Relaxed surfaces of Sc4SnTe3 (I4/mmm)

Miller indices refer to the conventional cell with roughly a = 5.9 Å, c = 11.7 Å. A slab's termination, or an adsorbate's site, needn't be the most stable one. Unless it was free, the lattice is the bulk crystal's, which may come from another functional.

A (001) slab (12 Sc, 3 Sn and 9 Te atoms), relaxed in r2SCAN+rVV10 with the first 8 atoms held:
24
Lattice="5.8523 0 0 0 5.8523 0 0 0 29.7331" pbc="T T F"
Te 0 0 13.341
Sc 2.926 0 13.341
Sc 0 2.926 13.341
Sn 2.926 2.926 13.341
Sc 2.926 2.926 16.182
Te 2.926 0 16.287
Te 0 2.926 16.287
Sc 0 0 16.392
Sn 0 0 7.284
Te 2.926 2.926 7.379
Sc 2.926 0 7.616
Sc 0 2.926 7.616
Sc 0 0 10.235
Sc 2.926 2.926 10.42
Te 2.926 0 10.45
Te 0 2.926 10.45
Te 2.926 2.926 19.098
Sn 0 0 19.191
Sc 2.926 0 19.399
Sc 0 2.926 19.399
Sc 0 0 21.936
Sc 2.926 2.926 21.892
Te 2.926 0 22.44
Te 0 2.926 22.44

A (301) slab (48 Sc, 12 Sn and 36 Te atoms), relaxed in r2SCAN+rVV10:
96
Lattice="5.8523 0 0 0 35.8294 0 0 0 26.4474" pbc="T T F"
Te 2.926 0.67 7.277
Te 0 3.67 7.692
Te 2.926 21.511 7.677
Sc 0 0.889 7.805
Sc 0 21.817 8.11
Sc 2.926 3.522 8.184
Sn 2.926 6.405 8.212
Sn 0 24.54 8.206
Sc 0 6.403 8.627
Sc 2.926 24.337 8.585
Te 0 9.332 8.665
Te 2.926 27.291 8.68
Sc 2.926 9.089 9.13
Te 2.926 12.137 9.163
Sc 0 27.207 9.216
Te 0 30.158 9.191
Te 0 14.982 9.635
Sc 0 12.063 9.708
Sc 2.926 30.006 9.769
Te 2.926 32.928 9.757
Sc 2.926 15.002 10.148
Sn 2.926 17.846 10.113
Sc 2.926 0.037 10.183
Sc 0 32.911 10.239
Sn 0 35.786 10.421
Sc 0 17.772 10.509
Sc 2.926 20.656 10.512
Sc 0 2.886 10.601
Te 0 20.783 10.752
Te 2.926 2.924 10.943
Sc 2.926 5.872 11.136
Sc 0 23.812 11.117
Te 2.926 23.735 11.344
Te 0 5.821 11.394
Sc 0 8.841 11.612
Sc 2.926 26.793 11.619
Te 2.926 8.711 11.927
Te 0 26.631 11.957
Sc 2.926 11.66 12.143
Sc 0 29.566 12.172
Sn 0 11.595 12.434
Sn 2.926 29.541 12.49
Sc 0 14.473 12.576
Sc 2.926 32.388 12.72
Te 2.926 14.495 12.916
Te 0 32.434 13.006
Sc 2.926 17.415 13.113
Te 2.926 35.373 13.127
Te 0 17.415 13.32
Sc 0 35.374 13.335
Te 2.926 20.354 13.441
Te 0 2.464 13.532
Sc 0 20.4 13.727
Sc 2.926 2.486 13.871
Sn 2.926 5.364 14.013
Sn 0 23.248 13.958
Sc 0 5.298 14.304
Sc 2.926 23.222 14.275
Te 0 8.247 14.521
Te 2.926 26.157 14.49
Sc 2.926 8.118 14.836
Sc 0 25.995 14.828
Te 2.926 11.137 15.053
Te 0 29.053 15.104
Sc 0 11.087 15.312
Sc 2.926 28.977 15.33
Te 0 14.035 15.505
Te 2.926 32.005 15.696
Sc 2.926 14.072 15.847
Sc 0 32.132 15.936
Sc 2.926 35.016 15.939
Sn 2.926 17.002 16.026
Sc 2.926 19.877 16.208
Sc 0 1.957 16.299
Sc 0 16.921 16.265
Sn 0 34.942 16.335
Sc 2.926 4.896 16.74
Te 0 19.86 16.69
Sc 0 22.782 16.679
Te 2.926 1.977 16.812
Sc 2.926 25.581 17.232
Te 0 4.821 17.284
Sc 0 7.87 17.318
Te 2.926 22.63 17.256
Te 2.926 7.627 17.782
Sc 2.926 10.555 17.821
Te 0 25.497 17.768
Sc 0 28.451 17.863
Sn 0 10.554 18.236
Sn 2.926 28.248 18.242
Sc 0 13.437 18.263
Sc 2.926 30.972 18.338
Sc 2.926 16.069 18.642
Te 2.926 13.288 18.756
Te 0 31.278 18.77
Te 0 16.289 19.171

A (103) slab (16 Sc, 4 Sn and 12 Te atoms), relaxed in r2SCAN+rVV10 with the first 12 atoms held:
32
Lattice="5.8523 0 0 -2.9262 10.5721 0 0 0 28.7602" pbc="T T F"
Sc 0 5.713 12.342
Sn 2.926 5.713 12.342
Sc 0 9.842 13.244
Te 2.926 9.784 13.157
Te 0 3.283 13.972
Sc 2.926 3.283 13.972
Sc 2.926 7.296 14.701
Te 0 7.354 14.788
Sc 0 0.853 15.603
Sn 2.926 0.853 15.603
Te 2.926 4.924 16.418
Sc 0 4.983 16.505
Te 2.926 2.485 7.42
Sc 0 2.256 7.902
Sn 2.926 10.323 8.974
Sc 2.926 0.118 9.233
Te 0 4.239 9.855
Sc 2.926 3.9 10.035
Te 0 8.155 10.701
Sc 2.926 8.194 10.872
Sc 0 1.611 11.373
Te 2.926 1.615 11.635
Te 2.926 8.972 17.049
Sc 0 9.04 17.366
Sc 2.926 2.411 17.839
Te 0 2.525 18.148
Sn 0 6.408 18.928
Sc 2.926 6.844 18.863
Sc 2.926 10.448 19.43
Te 2.926 0.366 19.84
Sc 0 8.339 20.841
Te 2.926 8.312 21.433

A (301) slab (24 Sc, 6 Sn and 18 Te atoms), relaxed in r2SCAN+rVV10 with the first 20 atoms held:
48
Lattice="5.8523 0 0 -2.9262 17.9147 0 0 0 25.9663" pbc="T T F"
Sc 0 2.803 10.801
Te 2.926 2.906 10.818
Te 0 5.812 11.299
Sc 2.926 5.812 11.299
Te 2.926 8.718 11.78
Sc 0 8.822 11.797
Sn 0 11.624 12.261
Sc 2.926 11.624 12.261
Sc 0 14.427 12.725
Te 2.926 14.531 12.743
Te 0 17.437 13.224
Sc 2.926 17.437 13.224
Te 0 2.428 13.705
Sc 2.926 2.531 13.722
Sc 0 5.334 14.186
Sn 2.926 5.334 14.186
Sc 2.926 8.137 14.65
Te 0 8.24 14.667
Sc 0 11.147 15.148
Te 2.926 11.147 15.148
Te 2.926 0.636 7.278
Sc 0 0.845 7.764
Te 0 3.613 7.791
Sc 2.926 3.516 8.102
Sn 2.926 6.372 8.253
Sc 0 6.396 8.56
Te 0 9.301 8.734
Sc 2.926 9.09 9.029
Te 2.926 12.133 9.166
Sc 0 12.095 9.576
Te 0 14.997 9.678
Sc 2.926 15.002 10.011
Sc 0 17.893 10.227
Sn 2.926 17.856 10.375
Te 0 14.084 15.615
Sc 2.926 14.178 15.742
Sc 0 17.046 15.992
Sn 2.926 16.965 16.283
Sc 0 1.863 16.418
Te 2.926 1.953 16.756
Sc 2.926 4.88 16.878
Te 0 4.755 17.28
Sc 0 7.719 17.386
Te 2.926 7.663 17.713
Sc 2.926 10.608 17.899
Sn 0 10.429 18.176
Sc 0 13.148 18.271
Te 2.926 13.459 18.663

A (105) slab (20 Sc, 5 Sn and 15 Te atoms), relaxed in r2SCAN+rVV10 with the first 19 atoms held:
40
Lattice="5.8523 0 0 -2.9262 15.7724 0 0 0 27.4694" pbc="T T F"
Sc 0 1.687 11.275
Te 2.926 1.687 11.275
Te 0 8.216 11.822
Sc 2.926 8.255 11.919
Sc 0 14.745 12.368
Sn 2.926 14.745 12.368
Sc 0 5.462 12.818
Te 2.926 5.501 12.915
Te 0 12.03 13.461
Sc 2.926 12.03 13.461
Te 0 2.787 14.008
Sc 2.926 2.826 14.105
Sc 0 9.316 14.554
Sn 2.926 9.316 14.554
Sc 0 0.034 15.004
Te 2.926 0.073 15.101
Te 0 6.602 15.647
Sc 2.926 6.602 15.647
Te 2.926 13.131 16.194
Te 2.926 3.183 7.317
Sc 0 3.038 7.87
Te 0 0.297 8.384
Sc 2.926 0.612 8.725
Te 0 13.51 9.447
Sc 2.926 13.613 9.888
Sc 2.926 4.219 10.126
Sn 0 4.552 10.136
Te 2.926 10.78 10.493
Sc 0 10.987 10.916
Sc 0 13.097 16.284
Sc 0 3.857 16.619
Sn 2.926 4.013 16.897
Sc 2.926 10.538 17.199
Te 0 10.234 17.317
Sc 2.926 1.247 17.649
Te 0 1.222 17.866
Sc 2.926 14.214 18.788
Sn 0 14.478 19.026
Sc 0 11.814 19.611
Te 2.926 11.495 20.039

A (101) slab (24 Sc, 6 Sn and 18 Te atoms), relaxed in r2SCAN+rVV10:
48
Lattice="5.8523 0 0 0 13.1561 0 0 0 30.6242" pbc="T T F"
Te 0 5.455 7.285
Sc 2.926 5.509 7.848
Te 0 1.383 8.58
Te 2.926 8.171 8.583
Sc 0 7.882 8.999
Sc 2.926 1.517 9.055
Sc 0 4.031 9.902
Sn 0 10.579 9.91
Sn 2.926 4.023 10.184
Sc 2.926 10.46 10.265
Sc 2.926 6.702 11.213
Sc 0 13.099 11.167
Te 2.926 0.02 11.419
Te 0 6.569 11.489
Te 0 2.695 12.618
Sc 0 9.28 12.633
Sc 2.926 2.674 12.76
Te 2.926 9.245 12.798
Te 2.926 5.35 13.936
Te 0 11.916 13.951
Sc 0 5.352 14.129
Sc 2.926 11.976 14.069
Sc 0 1.419 15.256
Sn 0 7.966 15.271
Sn 2.926 1.355 15.354
Sc 2.926 7.901 15.369
Sc 2.926 3.969 16.495
Sc 0 10.501 16.555
Te 0 3.971 16.689
Te 2.926 10.561 16.673
Te 0 0.076 17.826
Sc 0 6.647 17.864
Sc 2.926 0.041 17.991
Te 2.926 6.626 18.006
Te 2.926 2.752 19.135
Te 0 9.301 19.205
Sc 0 2.619 19.411
Sc 2.926 9.378 19.457
Sn 0 5.298 20.44
Sc 0 12.017 20.359
Sc 2.926 5.29 20.722
Sn 2.926 11.898 20.715
Sc 2.926 1.439 21.625
Sc 0 7.804 21.569
Te 0 1.15 22.041
Te 2.926 7.938 22.045
Sc 0 3.812 22.776
Te 2.926 3.866 23.34
